Relaxed surfaces of LiScSi2O6 (C2/c)

Miller indices refer to the conventional cell with roughly a = 9.8 Å, b = 8.9 Å, c = 5.4 Å, beta = 110.4°. A slab's termination, or an adsorbate's site, needn't be the most stable one. Unless it was free, the lattice is the bulk crystal's, which may come from another functional.

A (110) slab (4 Li, 24 O, 4 Sc and 8 Si atoms), relaxed in r2SCAN+rVV10:
40
Lattice="5.3426 0 0 1.6745 6.3951 0 0 0 27.2128" pbc="T T F"
O 2.87 3.999 7.32
O 1.468 0.385 7.7
Sc 2.193 2.249 7.983
Si 3.02 5.277 8.28
O 5.921 2.902 8.857
O 1.62 5.351 9.217
Li 5.116 1.102 9.29
O 4.306 5.044 9.292
O 3.314 2.021 9.59
Si 5.726 4.32 9.618
Si 3.16 1.642 11.138
O 5.718 4.066 11.216
O 1.806 0.744 11.324
O 4.505 0.743 11.395
Li 4.009 4.708 11.984
O 3.095 2.857 12.231
Si 0.51 0.603 12.31
Sc 1.328 3.792 12.917
O 2.294 5.542 12.954
O 5.81 1.841 13.367
O 4.875 4.422 13.846
O 3.048 0.721 14.259
Sc 4.014 2.471 14.296
Si 4.833 5.66 14.903
O 2.248 3.406 14.982
Li 1.334 1.555 15.229
O 6.18 5.521 15.818
O 3.537 5.519 15.889
O 4.967 2.197 15.997
Si 2.183 4.621 16.075
Si 4.959 1.944 17.595
O 2.029 4.242 17.623
O 1.037 1.219 17.92
Li 5.57 5.161 17.923
O 3.722 0.912 17.996
O 4.764 3.362 18.356
Si 2.323 0.986 18.933
Sc 3.15 4.014 19.23
O 3.875 5.878 19.512
O 2.473 2.265 19.893

A (100) slab (6 Li, 36 O, 6 Sc and 12 Si atoms), relaxed in r2SCAN+rVV10 with the first 26 atoms held:
60
Lattice="5.3426 0 0 0 8.9503 0 0 0 28.5399" pbc="T T F"
O 3.23 0.753 11.953
O 0.638 2.243 12.018
O 3.309 6.707 12.018
O 0.558 8.198 11.953
O 4.408 4.358 12.16
O 1.737 4.593 12.16
Si 0.471 3.698 12.67
Si 3.142 5.253 12.67
Si 3.197 0.777 13.59
Si 0.526 8.173 13.59
O 4.603 0.117 14.099
O 1.931 8.833 14.099
O 3.03 2.232 14.241
O 0.359 6.718 14.241
O 0.438 3.723 14.307
O 3.11 5.228 14.307
Li 1.336 2.264 15.414
Sc 4.007 3.529 15.414
Sc 1.336 5.421 15.414
Li 4.007 6.687 15.414
O 2.233 3.723 16.521
O 4.904 5.228 16.521
O 4.984 2.232 16.587
O 2.312 6.718 16.587
O 3.411 0.117 16.729
O 0.74 8.833 16.729
O 2.189 0.112 7.15
O 4.861 8.839 7.15
O 3.748 2.225 7.7
O 1.076 6.725 7.7
Si 3.569 0.595 7.848
Si 0.898 8.355 7.848
O 2.501 4.482 8.551
O 5.173 4.468 8.551
Si 3.83 3.518 8.726
Si 1.159 5.432 8.726
O 3.542 0.027 9.409
O 0.871 8.923 9.409
O 3.905 2.738 10.14
O 1.234 6.212 10.14
Sc 4.889 1.012 10.722
Sc 2.217 7.939 10.722
Li 2.503 2.506 11.357
Li 5.175 6.445 11.357
Si 4.809 0.78 17.237
Si 2.138 8.17 17.237
Si 2.222 3.7 18.162
Si 4.893 5.251 18.162
O 0.771 4.281 18.698
O 3.442 4.67 18.698
O 2.342 2.269 18.836
O 5.013 6.682 18.836
O 4.81 0.824 18.864
O 2.138 8.127 18.864
Li 0.637 2.144 19.701
Li 3.308 6.806 19.701
Sc 2.94 0.687 20.077
Sc 0.268 8.264 20.077
O 1.232 0.797 20.931
O 3.903 8.153 20.931

A (110) slab (6 Li, 36 O, 6 Sc and 12 Si atoms), relaxed in r2SCAN+rVV10 with the first 26 atoms held:
60
Lattice="5.3426 0 0 1.6745 6.3951 0 0 0 33.6066" pbc="T T F"
O 2.312 5.539 12.825
Sc 1.336 3.794 12.93
O 5.781 1.814 13.369
O 4.904 4.449 13.844
Sc 4.007 2.47 14.282
O 3.03 0.724 14.388
O 2.233 3.396 14.919
Si 4.872 5.636 14.972
Li 1.336 1.584 15.186
O 6.277 5.538 15.799
O 4.984 2.4 16.03
O 3.606 5.374 15.967
Si 2.201 4.548 16.082
Si 4.817 1.847 17.524
O 3.411 1.021 17.639
O 2.033 3.995 17.577
O 0.74 0.857 17.807
Li 5.681 4.811 18.42
Si 2.145 0.759 18.635
O 4.784 2.999 18.688
O 3.987 5.671 19.218
Sc 3.01 3.926 19.324
O 2.113 1.946 19.763
O 1.236 4.581 20.238
Sc 5.681 2.601 20.676
O 4.705 0.856 20.782
O 2.901 4.061 7.333
O 1.473 0.44 7.735
Sc 2.217 2.307 7.975
Si 3.04 5.328 8.309
O 5.935 2.96 8.82
Li 5.159 1.159 9.269
O 4.329 5.101 9.318
O 1.643 5.385 9.251
O 3.344 2.092 9.584
Si 5.741 4.352 9.629
Si 3.124 1.681 11.114
O 1.707 0.876 11.227
O 5.719 4.032 11.214
O 4.411 0.717 11.415
Li 4.018 4.689 11.996
Si 0.464 0.619 12.256
O 3.102 2.853 12.254
O 3.915 3.542 21.353
Si 6.553 5.776 21.351
Li 2.999 1.706 21.61
O 2.606 5.678 22.191
O 1.298 2.363 22.393
O 5.31 5.519 22.379
Si 3.893 4.714 22.493
Si 1.276 2.043 23.978
O 3.673 4.303 24.023
O 2.688 1.294 24.288
Li 1.858 5.236 24.337
O 5.374 1.01 24.355
O 1.082 3.435 24.787
Si 3.977 1.067 25.297
Sc 4.8 4.088 25.631
O 5.544 5.955 25.871
O 4.116 2.334 26.274
